Relaxed structures: I4/mmm SrO2(001) on Pmc21 ScAlN2(100) [wurtzite (11-20)]

7 cells of SrO2(001) on 3 of ScAlN2(100), with [210] along [01-1]; the film is strained by +3.0% and −2.7% in the plane and +0.2% along its normal. The learned potential PET-MAD placed the film on the substrate, for up to three pairs of terminations. DFT then relaxed up to 6 Å on each side of the interface, with the rest of the substrate held and the rest of the film rigid, and the same atoms of each slab alone.

The interface (36 Al, 72 N, 84 O, 36 Sc and 42 Sr atoms), relaxed in r2SCAN+rVV10:
270
Lattice="4.9339 5.9155 0 -9.8678 5.9155 0 0 0 51.84" pbc="T T F"
N -3.016 2.082 6.615
N -5.483 3.836 6.615
N -0.549 3.836 6.615
N -7.95 7.997 6.615
N -3.016 7.997 6.615
N -5.483 9.751 6.615
Al 0.166 2.229 6.924
Al -2.301 3.689 6.924
Al 2.633 3.689 6.924
Al -4.768 8.144 6.924
Al 0.166 8.144 6.924
Al -2.301 9.604 6.924
Sc -4.945 4.914 8.233
Sc -0.011 4.914 8.233
Sc -7.413 6.919 8.232
Sc -2.479 6.919 8.232
Sc 2.455 6.919 8.232
Sc -4.945 10.83 8.233
N -0.335 1.103 8.319
N -7.736 4.816 8.319
N -2.802 4.816 8.319
N 2.132 4.816 8.319
N -5.269 7.018 8.319
N -0.335 7.018 8.319
N -2.963 2.114 9.922
N -5.431 3.802 9.921
N -0.497 3.802 9.921
N -7.897 8.029 9.922
N -2.963 8.029 9.922
N -5.431 9.717 9.921
Al 0.088 2.025 9.973
Al -2.38 3.891 9.973
Al 2.554 3.891 9.973
Al -4.846 7.941 9.973
Al 0.088 7.941 9.973
Al -2.38 9.806 9.973
N -0.308 1.085 11.601
N -7.709 4.83 11.601
N -2.775 4.83 11.601
N 2.159 4.83 11.601
Sc -4.937 4.878 11.601
Sc -0.003 4.878 11.601
Sc -7.404 6.953 11.601
N -5.242 7.001 11.601
Sc -2.47 6.953 11.601
N -0.308 7.001 11.601
Sc 2.464 6.953 11.601
Sc -4.937 10.793 11.601
Al 0.092 2.013 13.261
N -2.964 2.132 13.261
N -5.431 3.784 13.261
N -0.497 3.784 13.261
Al -2.375 3.903 13.261
Al 2.559 3.903 13.261
Al -4.842 7.928 13.261
Al 0.092 7.928 13.261
N -7.898 8.047 13.261
N -2.964 8.047 13.261
N -5.431 9.7 13.261
Al -2.375 9.818 13.261
N -0.308 1.085 14.922
N -7.709 4.83 14.922
N -2.775 4.83 14.922
N 2.159 4.83 14.922
Sc -4.937 4.878 14.922
Sc -0.003 4.878 14.922
Sc -7.404 6.953 14.922
N -5.242 7.001 14.922
Sc -2.47 6.953 14.922
N -0.308 7.001 14.922
Sc 2.464 6.953 14.922
Sc -4.937 10.793 14.922
Al 0.092 2.013 16.583
N -2.964 2.132 16.583
N -5.431 3.784 16.583
N -0.497 3.784 16.583
Al -2.375 3.903 16.583
Al 2.559 3.903 16.583
Al -4.842 7.928 16.583
Al 0.092 7.928 16.583
N -7.898 8.047 16.583
N -2.964 8.047 16.583
N -5.431 9.7 16.583
Al -2.375 9.818 16.583
N -0.308 1.085 18.244
N -7.709 4.83 18.244
N -2.775 4.83 18.244
N 2.159 4.83 18.244
Sc -4.937 4.878 18.244
Sc -0.003 4.878 18.244
Sc -7.404 6.953 18.244
N -5.242 7.001 18.244
Sc -2.47 6.953 18.244
N -0.308 7.001 18.244
Sc 2.464 6.953 18.244
Sc -4.937 10.793 18.244
Al 0.092 2.013 19.905
N -2.964 2.132 19.905
N -5.431 3.784 19.905
N -0.497 3.784 19.905
Al -2.375 3.903 19.905
Al 2.559 3.903 19.905
Al -4.842 7.928 19.905
Al 0.092 7.928 19.905
N -7.898 8.047 19.905
N -2.964 8.047 19.905
N -5.431 9.7 19.905
Al -2.375 9.818 19.905
N -0.389 1.083 21.531
N -2.791 4.84 21.54
N 2.12 4.851 21.486
N -5.197 6.982 21.539
Sc -4.889 10.823 21.524
N -7.692 4.831 21.568
Sc -4.971 4.834 21.619
Sc -0.052 4.899 21.587
Sc -7.348 6.954 21.555
Sc -2.521 6.958 21.605
N -0.323 7.016 21.564
Sc 2.403 6.957 21.583
Al 2.638 3.919 23.05
Al -0.015 2.077 23.093
N -8.012 8.132 23.096
Al -4.834 7.882 23.231
Al 0.073 7.91 23.237
N -5.356 9.691 23.161
N -2.979 2.19 23.268
N -5.521 3.761 23.34
N -0.558 3.838 23.296
Al -2.45 4.002 23.265
Al -2.47 9.808 23.3
N -2.941 7.974 23.391
N 2.415 5.007 24.587
N -5.671 7.017 24.631
N -3.09 5.061 24.686
N -7.926 4.93 24.84
N -0.075 6.656 24.796
Sc -7.731 7.011 24.766
N -0.32 1.174 24.86
Sc 0.416 4.568 24.924
Sc -5.178 5.116 24.894
Sc 2.22 7.002 24.936
Sc -5.088 10.719 24.895
Sc -2.176 6.824 24.959
O 0.466 2.232 25.682
O -1.635 8.395 26.919
O -5.282 9.611 26.872
O -2.841 1.791 27.007
O 1.31 4.457 27.127
O -2.275 5.177 27.094
O -5.734 6.038 27.093
Sr -2.899 10.579 27.628
Sr -0.153 6.421 27.822
Sr -0.715 2.919 27.85
Sr -4.213 3.803 27.909
Sr -7.226 8.112 27.889
Sr 3.44 5.565 28.021
Sr -3.694 7.174 28.008
O -5.016 9.349 28.325
O 0.657 0.835 28.384
O -1.551 8.452 28.426
O 2.016 7.616 28.49
O 1.214 4.265 28.613
O -5.676 5.697 28.587
O -2.156 5.163 28.655
O -0.824 2.97 30.398
O -4.313 3.804 30.401
O 3.39 5.513 30.411
O -0.08 6.44 30.4
O -3.689 7.29 30.41
O -7.072 8.1 30.393
O -2.916 10.536 30.39
Sr 0.645 0.857 30.913
Sr -2.194 5.1 31.133
Sr -5.757 5.933 31.148
Sr -1.512 8.49 31.131
Sr 1.288 4.255 31.169
Sr 2.03 7.636 31.209
Sr -5.026 9.358 31.224
O -0.797 2.984 31.886
O -4.321 3.829 31.886
O 3.432 5.519 31.886
O -0.092 6.364 31.886
O -3.616 7.209 31.886
O -7.14 8.054 31.886
O -2.911 10.59 31.886
O 0.613 0.871 33.713
O 1.317 4.251 33.713
O -2.207 5.096 33.713
O -5.731 5.941 33.713
O 2.022 7.631 33.713
O -1.502 8.476 33.713
O -5.026 9.322 33.713
Sr -0.797 2.984 34.463
Sr -4.321 3.829 34.463
Sr 3.432 5.519 34.463
Sr -0.092 6.364 34.463
Sr -3.617 7.209 34.463
Sr -7.141 8.054 34.463
Sr -2.912 10.589 34.463
O 0.613 0.871 35.212
O 1.318 4.251 35.212
O -2.207 5.097 35.212
O -5.731 5.942 35.212
O 2.022 7.632 35.212
O -1.502 8.477 35.212
O -5.026 9.322 35.212
O -0.797 2.983 37.04
O -4.321 3.829 37.04
O 3.432 5.519 37.04
O -0.092 6.364 37.04
O -3.617 7.209 37.04
O -7.141 8.054 37.04
O -2.912 10.589 37.04
Sr 0.613 0.871 37.789
Sr 1.317 4.251 37.789
Sr -2.207 5.096 37.789
Sr -5.731 5.942 37.789
Sr 2.022 7.632 37.789
Sr -1.502 8.477 37.789
Sr -5.026 9.322 37.789
O -0.797 2.984 38.539
O -4.321 3.829 38.539
O 3.432 5.519 38.539
O -0.092 6.364 38.539
O -3.616 7.209 38.539
O -7.14 8.054 38.539
O -2.911 10.59 38.539
O 0.613 0.871 40.366
O 1.317 4.251 40.366
O -2.207 5.096 40.366
O -5.731 5.941 40.366
O 2.022 7.631 40.366
O -1.502 8.476 40.366
O -5.026 9.322 40.366
Sr -0.803 2.988 41.105
Sr -4.327 3.833 41.105
Sr 3.426 5.523 41.105
Sr -0.098 6.368 41.105
Sr -3.623 7.213 41.105
Sr -7.147 8.058 41.105
Sr -2.918 10.594 41.105
O 0.604 0.881 41.857
O 1.309 4.261 41.857
O -2.215 5.106 41.857
O -5.739 5.951 41.857
O 2.014 7.641 41.857
O -1.51 8.486 41.857
O -5.035 9.332 41.857
O -0.801 2.98 43.694
O -4.325 3.825 43.694
O 3.428 5.515 43.694
O -0.096 6.36 43.694
O -3.62 7.206 43.694
O -7.144 8.051 43.694
O -2.915 10.586 43.694
Sr 0.609 0.867 44.404
Sr 1.313 4.247 44.404
Sr -2.211 5.093 44.404
Sr -5.735 5.938 44.404
Sr 2.018 7.628 44.404
Sr -1.506 8.473 44.404
Sr -5.03 9.318 44.404
O -0.8 2.979 45.202
O -4.324 3.824 45.202
O 3.429 5.514 45.202
O -0.096 6.359 45.202
O -3.62 7.204 45.202
O -7.144 8.05 45.202
O -2.915 10.585 45.202

The strained slab of I4/mmm SrO2(001) alone (84 O and 42 Sr atoms), relaxed in r2SCAN+rVV10:
126
Lattice="4.9339 5.9155 0 -9.8678 5.9155 0 0 0 32" pbc="T T F"
O 0.615 0.85 6.943
O 1.319 4.231 6.943
O -2.205 5.076 6.943
O -5.729 5.92 6.943
O 2.024 7.611 6.943
O -1.5 8.456 6.943
O -5.024 9.3 6.943
Sr -0.795 2.962 7.742
Sr -4.319 3.807 7.742
Sr 3.434 5.497 7.743
Sr -0.09 6.342 7.742
Sr -3.614 7.187 7.743
Sr -7.138 8.032 7.742
Sr -2.909 10.567 7.742
O 0.615 0.85 8.444
O 1.319 4.23 8.444
O -2.205 5.075 8.444
O -5.729 5.921 8.444
O 2.024 7.61 8.444
O -1.5 8.456 8.444
O -5.024 9.301 8.445
O -0.801 2.979 10.275
O -4.325 3.824 10.275
O 3.428 5.514 10.275
O -0.096 6.359 10.275
O -3.62 7.204 10.275
O -7.144 8.049 10.275
O -2.916 10.585 10.275
Sr 0.615 0.854 11.012
Sr 1.32 4.234 11.012
Sr -2.204 5.079 11.012
Sr -5.729 5.924 11.012
Sr 2.025 7.615 11.012
Sr -1.499 8.46 11.012
Sr -5.024 9.305 11.012
O -0.789 2.957 11.76
O -4.313 3.802 11.76
O 3.44 5.492 11.76
O -0.084 6.337 11.76
O -3.608 7.182 11.76
O -7.132 8.028 11.76
O -2.903 10.563 11.76
O 0.621 0.844 13.588
O 1.325 4.224 13.588
O -2.199 5.069 13.588
O -5.723 5.914 13.588
O 2.03 7.604 13.588
O -1.494 8.45 13.588
O -5.018 9.295 13.588
Sr -0.789 2.957 14.337
Sr -4.313 3.802 14.337
Sr 3.44 5.492 14.337
Sr -0.084 6.337 14.337
Sr -3.609 7.182 14.337
Sr -7.133 8.027 14.337
Sr -2.904 10.563 14.337
O 0.621 0.844 15.087
O 1.326 4.225 15.087
O -2.198 5.07 15.087
O -5.723 5.915 15.087
O 2.031 7.605 15.087
O -1.494 8.45 15.087
O -5.018 9.295 15.087
O -0.789 2.957 16.914
O -4.313 3.802 16.914
O 3.44 5.492 16.914
O -0.084 6.337 16.914
O -3.608 7.182 16.914
O -7.133 8.027 16.914
O -2.904 10.562 16.914
Sr 0.621 0.844 17.664
Sr 1.325 4.225 17.664
Sr -2.199 5.07 17.664
Sr -5.723 5.915 17.664
Sr 2.03 7.605 17.664
Sr -1.494 8.45 17.664
Sr -5.018 9.295 17.664
O -0.789 2.957 18.413
O -4.313 3.802 18.413
O 3.44 5.492 18.413
O -0.084 6.337 18.413
O -3.608 7.182 18.413
O -7.132 8.028 18.413
O -2.903 10.563 18.413
O 0.621 0.844 20.241
O 1.325 4.224 20.241
O -2.199 5.069 20.241
O -5.723 5.914 20.241
O 2.03 7.604 20.241
O -1.494 8.45 20.241
O -5.018 9.295 20.241
Sr -0.795 2.961 20.98
Sr -4.319 3.806 20.98
Sr 3.434 5.496 20.98
Sr -0.09 6.341 20.98
Sr -3.615 7.186 20.98
Sr -7.139 8.031 20.98
Sr -2.91 10.567 20.98
O 0.612 0.854 21.731
O 1.317 4.234 21.731
O -2.207 5.079 21.731
O -5.731 5.924 21.731
O 2.022 7.615 21.731
O -1.502 8.46 21.731
O -5.026 9.305 21.731
O -0.793 2.953 23.569
O -4.317 3.798 23.569
O 3.436 5.489 23.569
O -0.088 6.334 23.569
O -3.612 7.179 23.569
O -7.136 8.024 23.569
O -2.907 10.559 23.569
Sr 0.617 0.84 24.279
Sr 1.321 4.221 24.279
Sr -2.203 5.066 24.279
Sr -5.727 5.911 24.279
Sr 2.026 7.601 24.279
Sr -1.498 8.446 24.279
Sr -5.022 9.291 24.279
O -0.792 2.952 25.076
O -4.316 3.797 25.076
O 3.437 5.487 25.076
O -0.087 6.333 25.076
O -3.612 7.178 25.076
O -7.136 8.023 25.076
O -2.907 10.558 25.076

The interface (36 Al, 72 N, 84 O, 36 Sc and 42 Sr atoms), relaxed in r2SCAN+rVV10:
270
Lattice="4.9339 5.9155 0 -9.8678 5.9155 0 0 0 51.84" pbc="T T F"
Sc -4.967 4.91 6.646
Sc -0.033 4.91 6.646
Sc -7.434 6.927 6.644
Sc -2.5 6.927 6.644
Sc 2.434 6.927 6.644
Sc -4.967 10.825 6.646
N -0.392 0.983 6.78
N -7.79 4.938 6.78
N -2.856 4.938 6.78
N 2.078 4.938 6.78
N -5.326 6.899 6.78
N -0.392 6.899 6.78
Al 0.052 1.985 8.324
N -2.982 2.125 8.282
N -5.446 3.794 8.282
N -0.512 3.794 8.282
Al -2.413 3.933 8.324
Al 2.521 3.933 8.324
Al -4.882 7.901 8.324
Al 0.052 7.901 8.324
N -7.916 8.04 8.282
N -2.982 8.04 8.282
N -5.446 9.71 8.282
Al -2.413 9.849 8.324
N -0.313 1.086 10.011
N -7.714 4.832 10.011
N -2.78 4.832 10.011
N 2.154 4.832 10.011
Sc -4.944 4.878 9.987
Sc -0.01 4.878 9.987
Sc -7.414 6.955 9.985
N -5.247 7.002 10.011
Sc -2.48 6.955 9.985
N -0.313 7.002 10.011
Sc 2.454 6.955 9.985
Sc -4.944 10.793 9.987
Al 0.092 2.013 11.649
N -2.964 2.132 11.649
N -5.431 3.784 11.649
N -0.497 3.784 11.649
Al -2.375 3.903 11.649
Al 2.559 3.903 11.649
Al -4.842 7.928 11.649
Al 0.092 7.928 11.649
N -7.898 8.047 11.649
N -2.964 8.047 11.649
N -5.431 9.7 11.649
Al -2.375 9.818 11.649
N -0.308 1.085 13.309
N -7.709 4.83 13.309
N -2.775 4.83 13.309
N 2.159 4.83 13.309
Sc -4.937 4.878 13.309
Sc -0.003 4.878 13.309
Sc -7.404 6.953 13.309
N -5.242 7.001 13.309
Sc -2.47 6.953 13.309
N -0.308 7.001 13.309
Sc 2.464 6.953 13.309
Sc -4.937 10.793 13.309
Al 0.092 2.013 14.97
N -2.964 2.132 14.97
N -5.431 3.784 14.97
N -0.497 3.784 14.97
Al -2.375 3.903 14.97
Al 2.559 3.903 14.97
Al -4.842 7.928 14.97
Al 0.092 7.928 14.97
N -7.898 8.047 14.97
N -2.964 8.047 14.97
N -5.431 9.7 14.97
Al -2.375 9.818 14.97
N -0.308 1.085 16.631
N -7.709 4.83 16.631
N -2.775 4.83 16.631
N 2.159 4.83 16.631
Sc -4.937 4.878 16.631
Sc -0.003 4.878 16.631
Sc -7.404 6.953 16.631
N -5.242 7.001 16.631
Sc -2.47 6.953 16.631
N -0.308 7.001 16.631
Sc 2.464 6.953 16.631
Sc -4.937 10.793 16.631
Al 0.092 2.013 18.292
N -2.964 2.132 18.292
N -5.431 3.784 18.292
N -0.497 3.784 18.292
Al -2.375 3.903 18.292
Al 2.559 3.903 18.292
Al -4.842 7.928 18.292
Al 0.092 7.928 18.292
N -7.898 8.047 18.292
N -2.964 8.047 18.292
N -5.431 9.7 18.292
Al -2.375 9.818 18.292
N -0.308 1.085 19.953
N -7.709 4.83 19.953
N -2.775 4.83 19.953
N 2.159 4.83 19.953
Sc -4.937 4.878 19.953
Sc -0.003 4.878 19.953
Sc -7.404 6.953 19.953
N -5.242 7.001 19.953
Sc -2.47 6.953 19.953
N -0.308 7.001 19.953
Sc 2.464 6.953 19.953
Sc -4.937 10.793 19.953
Al 0.092 2.022 21.587
N -2.943 2.119 21.622
N -5.446 3.795 21.61
N -0.476 3.809 21.637
Al -2.366 3.898 21.564
Al 2.576 3.886 21.615
Al -4.841 7.94 21.578
N -7.894 8.029 21.632
N -2.958 8.029 21.626
Al 0.105 7.953 21.564
N -5.408 9.721 21.632
Al -2.399 9.819 21.618
N -0.361 1.094 23.242
N -2.858 4.836 23.157
N -5.287 7.019 23.207
N -0.279 7.005 23.206
N -7.763 4.847 23.266
N 2.217 4.813 23.291
Sc -5.011 4.938 23.285
Sc 0.068 4.91 23.319
Sc -2.404 6.904 23.28
Sc 2.433 6.91 23.324
Sc -7.452 6.974 23.376
Sc -4.975 10.797 23.362
Al -2.36 3.716 24.52
Al 0.082 2.248 24.629
Al -4.634 8.048 24.577
Al 0.103 8.186 24.613
N -3.064 2.115 24.938
N 1.828 2.198 24.949
Al 2.678 3.814 24.889
N -5.51 3.897 24.913
N -0.626 3.875 24.905
N -2.865 7.955 24.937
Al -2.406 9.745 24.852
N -5.377 9.601 24.99
O 2.344 4.932 26.333
O -2.981 10.584 26.418
O -1.139 2.095 27.089
O -0.594 5.601 27.09
O -3.98 6.381 27.086
O -4.678 2.991 27.214
O -7.563 7.481 27.37
Sr 0.776 3.555 27.638
O 3.066 4.692 27.632
Sr 1.655 6.89 27.618
O -3.237 9.739 27.63
Sr -1.881 7.593 27.694
Sr -5.919 5.036 27.779
Sr -9.472 6.028 27.78
Sr -5.43 8.426 27.85
Sr -2.55 4.232 27.961
O -1.058 2.067 28.584
O -0.459 5.631 28.582
O -3.925 6.373 28.584
O -4.617 2.888 28.703
O -7.27 6.902 28.722
O 1.045 3.408 30.354
O -2.511 4.249 30.379
O -6.087 5.046 30.371
O -9.621 5.849 30.361
O 1.769 6.691 30.365
O -1.962 7.732 30.367
O -5.348 8.627 30.364
Sr -1.124 2.136 31.081
Sr -4.665 2.971 31.11
Sr -0.419 5.545 31.07
Sr -3.965 6.365 31.1
Sr -7.48 7.218 31.102
Sr 3.071 4.692 31.245
Sr -3.232 9.768 31.245
O 0.981 3.415 31.854
O -2.543 4.26 31.854
O -6.068 5.105 31.854
O -9.592 5.95 31.854
O 1.686 6.795 31.854
O -1.839 7.64 31.854
O -5.363 8.486 31.854
O -1.134 2.147 33.681
O -4.658 2.992 33.681
O 3.095 4.682 33.681
O -0.429 5.527 33.681
O -3.953 6.372 33.681
O -7.477 7.218 33.681
O -3.249 9.753 33.681
Sr 0.98 3.415 34.431
Sr -2.544 4.26 34.431
Sr -6.068 5.105 34.431
Sr -9.592 5.95 34.431
Sr 1.685 6.795 34.431
Sr -1.839 7.64 34.431
Sr -5.363 8.486 34.431
O -1.134 2.147 35.18
O -4.658 2.993 35.18
O 3.095 4.683 35.18
O -0.429 5.528 35.18
O -3.953 6.373 35.18
O -7.477 7.218 35.18
O -3.248 9.753 35.18
O 0.981 3.415 37.008
O -2.544 4.26 37.008
O -6.068 5.105 37.008
O -9.592 5.95 37.008
O 1.685 6.795 37.008
O -1.839 7.64 37.008
O -5.363 8.485 37.008
Sr -1.134 2.147 37.758
Sr -4.658 2.992 37.758
Sr 3.095 4.683 37.758
Sr -0.429 5.528 37.758
Sr -3.953 6.373 37.758
Sr -7.478 7.218 37.758
Sr -3.249 9.753 37.758
O 0.981 3.415 38.507
O -2.543 4.26 38.507
O -6.068 5.105 38.507
O -9.592 5.95 38.507
O 1.686 6.795 38.507
O -1.839 7.64 38.507
O -5.363 8.486 38.507
O -1.134 2.147 40.335
O -4.658 2.992 40.335
O 3.095 4.682 40.335
O -0.429 5.527 40.335
O -3.953 6.372 40.335
O -7.477 7.218 40.335
O -3.249 9.753 40.335
Sr 0.974 3.419 41.073
Sr -2.55 4.264 41.073
Sr -6.074 5.109 41.073
Sr -9.598 5.954 41.073
Sr 1.679 6.799 41.073
Sr -1.845 7.644 41.073
Sr -5.369 8.49 41.073
O -1.142 2.157 41.825
O -4.667 3.002 41.825
O 3.087 4.692 41.825
O -0.437 5.537 41.825
O -3.962 6.383 41.825
O -7.486 7.228 41.825
O -3.257 9.763 41.825
O 0.977 3.411 43.662
O -2.547 4.256 43.662
O -6.072 5.101 43.662
O -9.596 5.947 43.662
O 1.682 6.792 43.662
O -1.842 7.637 43.662
O -5.367 8.482 43.662
Sr -1.138 2.143 44.372
Sr -4.662 2.989 44.372
Sr 3.091 4.679 44.372
Sr -0.433 5.524 44.372
Sr -3.957 6.369 44.372
Sr -7.482 7.214 44.372
Sr -3.252 9.749 44.372
O 0.977 3.41 45.17
O -2.547 4.255 45.17
O -6.071 5.1 45.17
O -9.595 5.946 45.17
O 1.682 6.791 45.17
O -1.842 7.636 45.17
O -5.366 8.481 45.17
